Relaxed structures from a DFT study of H at the Σ9 (114)[1-10] symmetric tilt grain boundary in fcc Ir

They can include metastable forms and reference structures, such as a clean host or a free molecule. Learned potentials proposed many of the starting structures, and made any amorphous part.

A periodic cell (1 H and 200 Ir atoms), relaxed in r2SCAN with the first 36 atoms held:
201
Lattice="10.8752 0 0 5.4376 11.5349 0 0 0 23.2829" pbc="T T T"
Ir 4.758 9.458 0.509
Ir 7.477 9.458 0.509
Ir 10.196 9.458 0.509
Ir 12.914 9.458 0.509
Ir 3.399 4.571 0.567
Ir 6.117 4.571 0.567
Ir 8.836 4.571 0.567
Ir 11.555 4.571 0.567
Ir 0.68 0.226 0.78
Ir 3.399 0.226 0.78
Ir 6.117 0.226 0.78
Ir 8.836 0.226 0.78
Ir 6.117 7.232 1.702
Ir 8.836 7.232 1.702
Ir 11.555 7.232 1.702
Ir 14.274 7.232 1.702
Ir 2.039 2.496 1.785
Ir 4.758 2.496 1.785
Ir 7.477 2.496 1.785
Ir 10.196 2.496 1.785
Ir 4.758 4.405 21.476
Ir 7.477 4.405 21.476
Ir 10.196 4.405 21.476
Ir 12.914 4.405 21.476
Ir 6.117 8.802 21.663
Ir 8.836 8.802 21.663
Ir 11.555 8.802 21.663
Ir 14.274 8.802 21.663
Ir 2.039 1.825 22.407
Ir 4.758 1.825 22.407
Ir 7.477 1.825 22.407
Ir 10.196 1.825 22.407
Ir 4.758 6.691 22.827
Ir 7.477 6.691 22.827
Ir 10.196 6.691 22.827
Ir 12.914 6.691 22.827
Ir 6.118 9.698 2.718
Ir 8.837 9.698 2.719
Ir 11.556 9.698 2.719
Ir 14.275 9.698 2.719
Ir 4.76 5.193 2.882
Ir 7.477 5.193 2.882
Ir 10.196 5.194 2.883
Ir 12.915 5.194 2.883
Ir 0.679 0.72 3.382
Ir 3.397 0.72 3.382
Ir 6.116 0.72 3.381
Ir 8.836 0.72 3.382
Ir 4.759 7.773 3.958
Ir 7.477 7.773 3.958
Ir 10.196 7.773 3.958
Ir 12.915 7.773 3.958
Ir 3.399 3.276 4.176
Ir 6.118 3.275 4.175
Ir 8.838 3.276 4.176
Ir 11.556 3.276 4.174
Ir 7.477 10.384 4.886
Ir 10.196 10.384 4.885
Ir 12.916 10.384 4.885
Ir 15.635 10.384 4.886
Ir 3.398 5.85 5.206
Ir 6.118 5.849 5.206
Ir 11.555 5.85 5.203
Ir 8.837 5.85 5.206
Ir 2.041 1.374 5.614
Ir 4.759 1.375 5.612
Ir 7.479 1.375 5.612
Ir 10.198 1.374 5.614
Ir 6.119 8.449 6.208
Ir 8.836 8.448 6.207
Ir 14.276 8.448 6.207
Ir 11.556 8.45 6.207
Ir 2.038 3.902 6.453
Ir 4.757 3.903 6.453
Ir 7.477 3.903 6.453
Ir 10.196 3.902 6.453
Ir 6.119 10.977 7.131
Ir 8.836 10.978 7.131
Ir 11.557 10.98 7.127
Ir 14.277 10.979 7.13
Ir 4.759 6.529 7.494
Ir 7.477 6.529 7.494
Ir 10.195 6.53 7.491
Ir 12.917 6.53 7.492
Ir 3.397 1.969 7.888
Ir 6.118 1.969 7.885
Ir 8.838 1.969 7.888
Ir 11.555 1.966 7.892
Ir 4.759 9.051 8.518
Ir 7.477 9.051 8.518
Ir 10.193 9.053 8.512
Ir 12.918 9.053 8.512
Ir 3.399 4.584 8.631
Ir 6.117 4.587 8.631
Ir 8.835 4.584 8.631
Ir 11.555 4.591 8.633
Ir 2.04 0.11 9.425
Ir 4.755 0.12 9.405
Ir 7.486 0.121 9.406
Ir 10.201 0.11 9.426
Ir 3.401 7.147 9.848
Ir 6.118 7.145 9.848
Ir 8.836 7.147 9.848
Ir 11.556 7.119 9.816
Ir 2.042 2.733 10.011
Ir 4.761 2.735 10.011
Ir 7.474 2.735 10.011
Ir 10.194 2.733 10.011
Ir 11.558 9.794 10.737
Ir 6.12 9.732 10.76
Ir 8.842 9.741 10.757
Ir 14.273 9.741 10.758
Ir 3.403 4.831 11.181
Ir 6.118 4.838 11.181
Ir 8.834 4.832 11.181
Ir 11.556 4.813 11.184
H 11.542 8.223 11.828
Ir 3.399 2.104 12.152
Ir 6.118 2.1 12.15
Ir 8.837 2.104 12.152
Ir 11.555 2.106 12.153
Ir 10.165 6.885 12.239
Ir 12.947 6.884 12.238
Ir 4.763 6.952 12.216
Ir 7.473 6.952 12.217
Ir 7.478 11.32 12.423
Ir 10.188 11.331 12.433
Ir 12.926 11.331 12.432
Ir 15.636 11.32 12.424
Ir 4.763 4.301 13.35
Ir 7.474 4.301 13.35
Ir 2.044 4.295 13.352
Ir 10.193 4.295 13.352
Ir 6.118 9.033 13.421
Ir 8.831 9.047 13.412
Ir 14.28 9.047 13.411
Ir 11.556 9.027 13.491
Ir 2.039 1.828 14.363
Ir 4.758 1.832 14.362
Ir 7.476 1.832 14.362
Ir 10.195 1.828 14.363
Ir 3.404 6.34 14.54
Ir 6.118 6.344 14.534
Ir 8.832 6.34 14.54
Ir 11.556 6.327 14.551
Ir 7.476 10.809 15.026
Ir 10.194 10.812 15.027
Ir 12.918 10.812 15.026
Ir 15.636 10.809 15.027
Ir 3.4 3.756 15.607
Ir 6.117 3.76 15.606
Ir 8.835 3.756 15.607
Ir 11.555 3.757 15.605
Ir 4.759 8.26 15.828
Ir 7.477 8.26 15.827
Ir 10.194 8.261 15.827
Ir 12.917 8.261 15.827
Ir 0.68 1.148 16.534
Ir 3.398 1.153 16.535
Ir 6.117 1.153 16.535
Ir 8.837 1.153 16.536
Ir 4.759 5.686 16.853
Ir 7.476 5.686 16.853
Ir 10.194 5.685 16.854
Ir 12.917 5.685 16.854
Ir 6.118 10.161 17.265
Ir 8.837 10.164 17.265
Ir 11.556 10.166 17.267
Ir 14.275 10.164 17.265
Ir 2.038 3.089 17.855
Ir 4.758 3.089 17.855
Ir 7.477 3.089 17.855
Ir 10.196 3.089 17.855
Ir 6.117 7.635 18.104
Ir 8.836 7.635 18.103
Ir 11.555 7.636 18.102
Ir 14.273 7.635 18.103
Ir 2.039 0.559 18.782
Ir 4.758 0.56 18.782
Ir 7.477 0.56 18.782
Ir 10.195 0.56 18.782
Ir 3.399 5.011 19.135
Ir 6.117 5.008 19.139
Ir 8.836 5.011 19.135
Ir 11.555 5.01 19.136
Ir 4.758 9.576 19.545
Ir 7.477 9.576 19.545
Ir 10.195 9.577 19.546
Ir 12.915 9.577 19.546
Ir 3.397 2.487 20.162
Ir 6.116 2.487 20.163
Ir 8.835 2.487 20.162
Ir 11.554 2.487 20.162
Ir 4.757 6.953 20.28
Ir 7.476 6.952 20.28
Ir 10.195 6.954 20.279
Ir 12.914 6.954 20.279
Ir 6.117 11.436 21.082
Ir 8.836 11.435 21.083
Ir 11.555 11.436 21.084
Ir 14.274 11.436 21.083

A periodic cell (1 H and 200 Ir atoms), relaxed in r2SCAN with the first 36 atoms held:
201
Lattice="10.8752 0 0 5.4376 11.5349 0 0 0 23.2829" pbc="T T T"
Ir 4.758 9.458 0.509
Ir 7.477 9.458 0.509
Ir 10.196 9.458 0.509
Ir 12.914 9.458 0.509
Ir 3.399 4.571 0.567
Ir 6.117 4.571 0.567
Ir 8.836 4.571 0.567
Ir 11.555 4.571 0.567
Ir 0.68 0.226 0.78
Ir 3.399 0.226 0.78
Ir 6.117 0.226 0.78
Ir 8.836 0.226 0.78
Ir 6.117 7.232 1.702
Ir 8.836 7.232 1.702
Ir 11.555 7.232 1.702
Ir 14.274 7.232 1.702
Ir 2.039 2.496 1.785
Ir 4.758 2.496 1.785
Ir 7.477 2.496 1.785
Ir 10.196 2.496 1.785
Ir 4.758 4.405 21.476
Ir 7.477 4.405 21.476
Ir 10.196 4.405 21.476
Ir 12.914 4.405 21.476
Ir 6.117 8.802 21.663
Ir 8.836 8.802 21.663
Ir 11.555 8.802 21.663
Ir 14.274 8.802 21.663
Ir 2.039 1.825 22.407
Ir 4.758 1.825 22.407
Ir 7.477 1.825 22.407
Ir 10.196 1.825 22.407
Ir 4.758 6.691 22.827
Ir 7.477 6.691 22.827
Ir 10.196 6.691 22.827
Ir 12.914 6.691 22.827
Ir 6.119 9.692 2.723
Ir 8.838 9.693 2.721
Ir 11.556 9.694 2.72
Ir 14.274 9.693 2.722
Ir 4.759 5.187 2.88
Ir 7.478 5.187 2.88
Ir 10.197 5.189 2.881
Ir 12.915 5.189 2.881
Ir 0.679 0.718 3.382
Ir 3.397 0.717 3.383
Ir 6.117 0.718 3.384
Ir 8.836 0.717 3.383
Ir 4.758 7.765 3.96
Ir 7.478 7.765 3.96
Ir 10.197 7.768 3.96
Ir 12.915 7.768 3.96
Ir 3.4 3.271 4.179
Ir 6.119 3.271 4.179
Ir 8.838 3.271 4.179
Ir 11.556 3.271 4.179
Ir 7.475 10.379 4.884
Ir 10.197 10.382 4.888
Ir 12.915 10.382 4.887
Ir 15.637 10.379 4.884
Ir 3.399 5.839 5.203
Ir 6.118 5.84 5.202
Ir 8.838 5.839 5.203
Ir 11.556 5.839 5.203
Ir 2.04 1.365 5.621
Ir 4.759 1.367 5.623
Ir 7.48 1.367 5.623
Ir 10.199 1.365 5.621
Ir 6.119 8.445 6.208
Ir 8.839 8.445 6.208
Ir 11.556 8.446 6.209
Ir 14.274 8.446 6.209
Ir 2.039 3.89 6.46
Ir 4.758 3.894 6.459
Ir 7.477 3.894 6.459
Ir 10.196 3.89 6.459
Ir 6.119 10.969 7.138
Ir 8.836 10.972 7.126
Ir 11.557 10.975 7.132
Ir 14.278 10.972 7.126
Ir 4.758 6.524 7.483
Ir 7.48 6.524 7.484
Ir 10.197 6.523 7.485
Ir 12.915 6.523 7.485
Ir 11.556 1.948 7.909
Ir 3.394 1.955 7.9
Ir 6.118 1.972 7.892
Ir 8.842 1.955 7.9
Ir 4.758 9.046 8.516
Ir 7.479 9.046 8.516
Ir 10.197 9.048 8.518
Ir 12.915 9.048 8.519
Ir 3.397 4.584 8.634
Ir 6.118 4.59 8.634
Ir 8.839 4.584 8.634
Ir 11.555 4.58 8.635
Ir 2.049 0.088 9.444
Ir 10.193 0.088 9.444
Ir 4.736 0.087 9.466
Ir 7.507 0.086 9.465
Ir 3.402 7.121 9.823
Ir 6.119 7.127 9.825
Ir 8.836 7.121 9.823
Ir 11.556 7.116 9.821
Ir 2.041 2.737 10.021
Ir 10.196 2.737 10.021
Ir 4.746 2.755 10.018
Ir 7.49 2.755 10.018
H 6.12 0.69 10.349
Ir 11.558 9.645 10.794
Ir 6.12 9.7 10.771
Ir 8.83 9.682 10.781
Ir 14.286 9.681 10.781
Ir 3.398 4.853 11.188
Ir 6.119 4.855 11.188
Ir 8.839 4.853 11.188
Ir 11.556 4.85 11.187
Ir 3.398 2.085 12.154
Ir 6.118 2.126 12.17
Ir 8.837 2.084 12.154
Ir 11.556 2.08 12.15
Ir 4.757 6.984 12.201
Ir 7.479 6.984 12.2
Ir 10.198 6.986 12.198
Ir 12.914 6.987 12.198
Ir 7.48 11.309 12.416
Ir 10.194 11.301 12.434
Ir 12.921 11.3 12.433
Ir 15.636 11.309 12.416
Ir 2.04 4.306 13.345
Ir 4.757 4.307 13.347
Ir 7.48 4.306 13.347
Ir 10.197 4.306 13.345
Ir 6.119 9.044 13.441
Ir 8.837 9.041 13.449
Ir 14.276 9.041 13.449
Ir 11.556 9.038 13.463
Ir 2.038 1.839 14.363
Ir 4.756 1.836 14.364
Ir 7.479 1.837 14.364
Ir 10.196 1.839 14.363
Ir 3.399 6.354 14.518
Ir 6.118 6.352 14.519
Ir 8.838 6.354 14.518
Ir 11.556 6.352 14.519
Ir 7.477 10.823 15.03
Ir 10.196 10.823 15.035
Ir 12.916 10.823 15.035
Ir 15.635 10.823 15.03
Ir 3.398 3.767 15.602
Ir 6.117 3.766 15.603
Ir 8.837 3.767 15.602
Ir 11.555 3.767 15.602
Ir 4.759 8.267 15.824
Ir 7.477 8.267 15.824
Ir 10.196 8.267 15.827
Ir 12.915 8.267 15.827
Ir 0.68 1.158 16.535
Ir 3.397 1.159 16.536
Ir 6.118 1.159 16.536
Ir 8.838 1.159 16.536
Ir 4.759 5.695 16.842
Ir 7.478 5.695 16.842
Ir 10.196 5.695 16.843
Ir 12.915 5.695 16.842
Ir 6.118 10.168 17.267
Ir 8.836 10.169 17.267
Ir 11.556 10.169 17.269
Ir 14.275 10.169 17.267
Ir 2.039 3.095 17.854
Ir 4.758 3.095 17.854
Ir 7.477 3.095 17.854
Ir 10.196 3.095 17.854
Ir 6.117 7.64 18.102
Ir 8.835 7.64 18.102
Ir 11.555 7.64 18.103
Ir 14.274 7.64 18.102
Ir 2.039 0.564 18.782
Ir 4.758 0.564 18.782
Ir 7.477 0.564 18.782
Ir 10.196 0.564 18.782
Ir 3.398 5.016 19.129
Ir 6.118 5.016 19.129
Ir 8.837 5.016 19.129
Ir 11.555 5.016 19.13
Ir 4.758 9.579 19.545
Ir 7.476 9.579 19.546
Ir 10.195 9.579 19.546
Ir 12.915 9.579 19.546
Ir 3.398 2.491 20.161
Ir 6.117 2.49 20.161
Ir 8.835 2.491 20.161
Ir 11.554 2.491 20.162
Ir 4.758 6.954 20.279
Ir 7.476 6.954 20.28
Ir 10.195 6.955 20.279
Ir 12.914 6.955 20.279
Ir 6.117 11.437 21.084
Ir 8.836 11.437 21.084
Ir 11.555 11.437 21.084
Ir 14.274 11.437 21.084

A periodic cell (1 H and 199 Ir atoms), relaxed in r2SCAN with the first 36 atoms held:
200
Lattice="10.8752 0 0 5.4376 11.5349 0 0 0 23.2829" pbc="T T T"
Ir 4.758 9.458 0.509
Ir 7.477 9.458 0.509
Ir 10.196 9.458 0.509
Ir 12.914 9.458 0.509
Ir 3.399 4.571 0.567
Ir 6.117 4.571 0.567
Ir 8.836 4.571 0.567
Ir 11.555 4.571 0.567
Ir 0.68 0.226 0.78
Ir 3.399 0.226 0.78
Ir 6.117 0.226 0.78
Ir 8.836 0.226 0.78
Ir 6.117 7.232 1.702
Ir 8.836 7.232 1.702
Ir 11.555 7.232 1.702
Ir 14.274 7.232 1.702
Ir 2.039 2.496 1.785
Ir 4.758 2.496 1.785
Ir 7.477 2.496 1.785
Ir 10.196 2.496 1.785
Ir 4.758 4.405 21.476
Ir 7.477 4.405 21.476
Ir 10.196 4.405 21.476
Ir 12.914 4.405 21.476
Ir 6.117 8.802 21.663
Ir 8.836 8.802 21.663
Ir 11.555 8.802 21.663
Ir 14.274 8.802 21.663
Ir 2.039 1.825 22.407
Ir 4.758 1.825 22.407
Ir 7.477 1.825 22.407
Ir 10.196 1.825 22.407
Ir 4.758 6.691 22.827
Ir 7.477 6.691 22.827
Ir 10.196 6.691 22.827
Ir 12.914 6.691 22.827
Ir 6.119 9.694 2.726
Ir 8.836 9.694 2.725
Ir 11.556 9.694 2.726
Ir 14.275 9.694 2.726
Ir 4.759 5.186 2.885
Ir 7.478 5.186 2.885
Ir 10.197 5.185 2.885
Ir 12.915 5.185 2.885
Ir 0.679 0.717 3.388
Ir 3.393 0.717 3.394
Ir 6.117 0.718 3.392
Ir 8.841 0.717 3.393
Ir 4.759 7.764 3.964
Ir 7.478 7.763 3.964
Ir 10.196 7.766 3.963
Ir 12.915 7.766 3.963
Ir 3.4 3.269 4.186
Ir 6.119 3.269 4.186
Ir 8.838 3.269 4.186
Ir 11.556 3.268 4.189
Ir 7.478 10.377 4.897
Ir 10.197 10.379 4.895
Ir 12.916 10.379 4.895
Ir 15.635 10.377 4.897
Ir 3.397 5.836 5.207
Ir 6.118 5.838 5.209
Ir 8.839 5.836 5.207
Ir 11.556 5.836 5.208
Ir 2.038 1.365 5.636
Ir 4.754 1.365 5.637
Ir 7.484 1.365 5.638
Ir 10.201 1.365 5.636
Ir 6.119 8.436 6.217
Ir 8.837 8.44 6.215
Ir 11.556 8.441 6.216
Ir 14.276 8.44 6.215
Ir 2.037 3.89 6.469
Ir 4.756 3.892 6.465
Ir 7.48 3.892 6.465
Ir 10.199 3.891 6.469
Ir 8.836 10.969 7.149
Ir 11.557 10.969 7.148
Ir 14.277 10.969 7.149
Ir 6.119 10.97 7.155
Ir 4.752 6.511 7.498
Ir 7.486 6.51 7.498
Ir 10.199 6.516 7.493
Ir 12.913 6.516 7.493
Ir 6.118 1.948 7.91
Ir 3.384 1.95 7.926
Ir 8.853 1.951 7.925
Ir 11.556 1.947 7.96
Ir 4.759 9.042 8.524
Ir 7.478 9.041 8.524
Ir 10.198 9.042 8.525
Ir 12.914 9.042 8.525
Ir 3.392 4.569 8.643
Ir 6.118 4.573 8.638
Ir 8.844 4.568 8.644
Ir 11.555 4.559 8.657
Ir 2.038 0.099 9.482
Ir 4.76 0.093 9.455
Ir 7.482 0.093 9.455
Ir 10.203 0.099 9.481
Ir 3.399 7.122 9.831
Ir 6.119 7.129 9.835
Ir 8.838 7.122 9.83
Ir 11.556 7.122 9.834
Ir 4.755 2.737 10.014
Ir 7.482 2.736 10.014
Ir 2.022 2.739 10.091
Ir 10.215 2.738 10.091
Ir 6.12 9.696 10.78
Ir 8.841 9.685 10.778
Ir 11.558 9.702 10.781
Ir 14.275 9.685 10.779
Ir 3.393 4.845 11.188
Ir 8.844 4.846 11.189
Ir 11.556 4.841 11.196
Ir 6.119 4.855 11.187
H 0.682 0.831 12.107
Ir 3.436 2.106 12.148
Ir 6.118 2.078 12.147
Ir 8.798 2.111 12.15
Ir 4.757 6.98 12.203
Ir 7.479 6.979 12.204
Ir 10.196 6.985 12.2
Ir 12.915 6.983 12.201
Ir 7.497 11.341 12.401
Ir 10.181 11.318 12.409
Ir 12.934 11.317 12.41
Ir 15.618 11.345 12.399
Ir 2.03 4.305 13.323
Ir 4.755 4.304 13.342
Ir 7.481 4.304 13.343
Ir 10.207 4.303 13.321
Ir 6.118 9.046 13.438
Ir 11.556 9.032 13.449
Ir 8.844 9.03 13.464
Ir 14.268 9.029 13.465
Ir 2.009 1.843 14.286
Ir 10.226 1.843 14.287
Ir 4.758 1.846 14.366
Ir 7.476 1.846 14.366
Ir 6.118 6.349 14.517
Ir 11.556 6.346 14.516
Ir 3.401 6.353 14.52
Ir 8.835 6.353 14.52
Ir 7.475 10.831 15.012
Ir 10.196 10.828 15.021
Ir 12.916 10.828 15.021
Ir 15.637 10.831 15.011
Ir 3.393 3.764 15.585
Ir 6.118 3.77 15.596
Ir 8.842 3.764 15.585
Ir 11.555 3.753 15.564
Ir 4.754 8.268 15.808
Ir 7.481 8.268 15.808
Ir 10.198 8.27 15.818
Ir 12.912 8.27 15.818
Ir 0.679 1.168 16.503
Ir 3.382 1.168 16.502
Ir 6.117 1.16 16.531
Ir 8.853 1.169 16.503
Ir 4.755 5.692 16.84
Ir 7.48 5.693 16.839
Ir 10.198 5.692 16.837
Ir 12.912 5.692 16.837
Ir 6.118 10.173 17.255
Ir 8.832 10.175 17.257
Ir 11.556 10.17 17.258
Ir 14.279 10.174 17.256
Ir 2.037 3.097 17.84
Ir 4.757 3.098 17.847
Ir 7.479 3.098 17.847
Ir 10.198 3.097 17.84
Ir 6.117 7.639 18.092
Ir 8.837 7.642 18.097
Ir 11.555 7.642 18.097
Ir 14.273 7.642 18.097
Ir 2.034 0.565 18.768
Ir 4.748 0.567 18.752
Ir 7.487 0.567 18.752
Ir 10.201 0.565 18.767
Ir 3.397 5.017 19.125
Ir 6.117 5.019 19.125
Ir 8.838 5.017 19.125
Ir 11.555 5.017 19.124
Ir 4.758 9.577 19.537
Ir 7.477 9.576 19.538
Ir 10.195 9.583 19.541
Ir 12.915 9.583 19.541
Ir 3.396 2.491 20.155
Ir 6.117 2.489 20.153
Ir 8.836 2.491 20.155
Ir 11.554 2.491 20.155
Ir 4.758 6.955 20.276
Ir 7.475 6.955 20.276
Ir 10.195 6.956 20.277
Ir 12.914 6.956 20.277
Ir 6.118 11.439 21.078
Ir 8.834 11.441 21.07
Ir 11.555 11.441 21.07
Ir 14.276 11.44 21.068

A periodic cell (1 H and 200 Ir atoms), relaxed in r2SCAN with the first 36 atoms held:
201
Lattice="10.8752 0 0 5.4376 11.5349 0 0 0 23.2829" pbc="T T T"
Ir 4.758 9.458 0.509
Ir 7.477 9.458 0.509
Ir 10.196 9.458 0.509
Ir 12.914 9.458 0.509
Ir 3.399 4.571 0.567
Ir 6.117 4.571 0.567
Ir 8.836 4.571 0.567
Ir 11.555 4.571 0.567
Ir 0.68 0.226 0.78
Ir 3.399 0.226 0.78
Ir 6.117 0.226 0.78
Ir 8.836 0.226 0.78
Ir 6.117 7.232 1.702
Ir 8.836 7.232 1.702
Ir 11.555 7.232 1.702
Ir 14.274 7.232 1.702
Ir 2.039 2.496 1.785
Ir 4.758 2.496 1.785
Ir 7.477 2.496 1.785
Ir 10.196 2.496 1.785
Ir 4.758 4.405 21.476
Ir 7.477 4.405 21.476
Ir 10.196 4.405 21.476
Ir 12.914 4.405 21.476
Ir 6.117 8.802 21.663
Ir 8.836 8.802 21.663
Ir 11.555 8.802 21.663
Ir 14.274 8.802 21.663
Ir 2.039 1.825 22.407
Ir 4.758 1.825 22.407
Ir 7.477 1.825 22.407
Ir 10.196 1.825 22.407
Ir 4.758 6.691 22.827
Ir 7.477 6.691 22.827
Ir 10.196 6.691 22.827
Ir 12.914 6.691 22.827
Ir 6.118 9.692 2.72
Ir 8.838 9.692 2.72
Ir 11.557 9.692 2.72
Ir 14.275 9.692 2.72
Ir 4.759 5.187 2.881
Ir 7.478 5.189 2.882
Ir 10.196 5.187 2.881
Ir 12.915 5.187 2.881
Ir 0.678 0.716 3.382
Ir 3.398 0.716 3.382
Ir 6.117 0.716 3.382
Ir 8.835 0.716 3.383
Ir 4.759 7.766 3.96
Ir 7.477 7.767 3.959
Ir 10.196 7.766 3.96
Ir 12.915 7.765 3.96
Ir 3.4 3.27 4.178
Ir 6.119 3.269 4.179
Ir 8.838 3.27 4.179
Ir 11.556 3.27 4.178
Ir 7.478 10.379 4.885
Ir 10.201 10.377 4.881
Ir 12.916 10.378 4.888
Ir 15.631 10.377 4.881
Ir 3.4 5.839 5.203
Ir 6.118 5.839 5.203
Ir 8.837 5.839 5.204
Ir 11.555 5.839 5.203
Ir 2.041 1.367 5.619
Ir 4.76 1.364 5.62
Ir 7.479 1.366 5.618
Ir 10.197 1.364 5.62
Ir 6.119 8.442 6.207
Ir 8.838 8.442 6.207
Ir 11.556 8.441 6.208
Ir 14.275 8.441 6.208
Ir 2.039 3.893 6.457
Ir 4.758 3.891 6.458
Ir 7.477 3.89 6.458
Ir 10.195 3.891 6.458
Ir 6.115 10.971 7.123
Ir 8.843 10.971 7.123
Ir 11.557 10.968 7.134
Ir 14.276 10.968 7.134
Ir 4.759 6.518 7.487
Ir 7.478 6.517 7.486
Ir 10.197 6.519 7.487
Ir 12.916 6.521 7.487
Ir 6.12 1.949 7.902
Ir 8.835 1.949 7.902
Ir 3.405 1.958 7.893
Ir 11.549 1.959 7.893
Ir 4.759 9.044 8.516
Ir 7.478 9.041 8.514
Ir 10.196 9.044 8.516
Ir 12.915 9.044 8.517
Ir 3.399 4.582 8.635
Ir 6.118 4.577 8.635
Ir 8.836 4.577 8.635
Ir 11.555 4.582 8.635
Ir 2.042 0.051 9.401
Ir 4.763 0.089 9.441
Ir 7.48 0.091 9.439
Ir 10.197 0.089 9.441
Ir 3.399 7.128 9.83
Ir 6.118 7.125 9.827
Ir 8.838 7.125 9.827
Ir 11.557 7.128 9.83
Ir 2.04 2.744 10.014
Ir 4.763 2.733 10.017
Ir 7.477 2.731 10.02
Ir 10.193 2.733 10.017
Ir 6.112 9.686 10.777
Ir 8.847 9.686 10.777
Ir 11.558 9.703 10.769
Ir 14.276 9.703 10.769
H 2.03 0.938 10.903
Ir 3.402 4.848 11.187
Ir 6.121 4.849 11.186
Ir 8.835 4.849 11.186
Ir 11.554 4.849 11.187
Ir 6.12 2.09 12.156
Ir 8.835 2.09 12.156
Ir 3.418 2.167 12.187
Ir 11.537 2.167 12.187
Ir 4.76 6.975 12.204
Ir 7.478 6.979 12.202
Ir 10.195 6.976 12.204
Ir 12.915 6.969 12.205
Ir 10.2 11.319 12.412
Ir 12.917 11.318 12.41
Ir 15.634 11.319 12.412
Ir 7.48 11.299 12.455
Ir 7.478 4.311 13.349
Ir 2.04 4.317 13.355
Ir 4.762 4.316 13.352
Ir 10.194 4.316 13.352
Ir 6.119 9.043 13.447
Ir 8.837 9.043 13.447
Ir 11.556 9.045 13.437
Ir 14.275 9.045 13.437
Ir 2.039 1.841 14.37
Ir 4.762 1.84 14.368
Ir 7.477 1.843 14.367
Ir 10.192 1.839 14.368
Ir 3.401 6.361 14.524
Ir 6.12 6.359 14.523
Ir 8.836 6.359 14.523
Ir 11.555 6.361 14.524
Ir 7.478 10.827 15.039
Ir 10.199 10.826 15.03
Ir 12.916 10.824 15.026
Ir 15.632 10.826 15.03
Ir 3.4 3.771 15.608
Ir 6.118 3.771 15.606
Ir 8.836 3.771 15.606
Ir 11.554 3.771 15.608
Ir 4.76 8.274 15.826
Ir 7.477 8.274 15.83
Ir 10.195 8.274 15.826
Ir 12.915 8.271 15.824
Ir 0.678 1.161 16.539
Ir 3.401 1.161 16.539
Ir 6.12 1.159 16.539
Ir 8.834 1.159 16.539
Ir 4.759 5.698 16.846
Ir 7.478 5.698 16.846
Ir 10.196 5.698 16.846
Ir 12.915 5.698 16.845
Ir 6.117 10.172 17.27
Ir 8.838 10.172 17.27
Ir 11.556 10.171 17.267
Ir 14.274 10.171 17.267
Ir 2.039 3.096 17.856
Ir 4.759 3.096 17.856
Ir 7.477 3.096 17.855
Ir 10.195 3.096 17.856
Ir 6.117 7.644 18.103
Ir 8.836 7.644 18.103
Ir 11.555 7.643 18.102
Ir 14.274 7.643 18.102
Ir 2.04 0.565 18.783
Ir 4.758 0.565 18.784
Ir 7.477 0.565 18.787
Ir 10.196 0.565 18.784
Ir 3.399 5.017 19.132
Ir 6.118 5.017 19.133
Ir 8.836 5.017 19.133
Ir 11.555 5.017 19.132
Ir 4.757 9.581 19.547
Ir 7.477 9.581 19.546
Ir 10.197 9.581 19.547
Ir 12.915 9.58 19.545
Ir 3.398 2.491 20.163
Ir 6.116 2.492 20.163
Ir 8.835 2.492 20.163
Ir 11.554 2.491 20.162
Ir 4.757 6.956 20.279
Ir 7.476 6.957 20.279
Ir 10.195 6.956 20.279
Ir 12.914 6.956 20.279
Ir 6.117 11.438 21.086
Ir 8.836 11.437 21.086
Ir 11.555 11.437 21.084
Ir 14.274 11.438 21.084
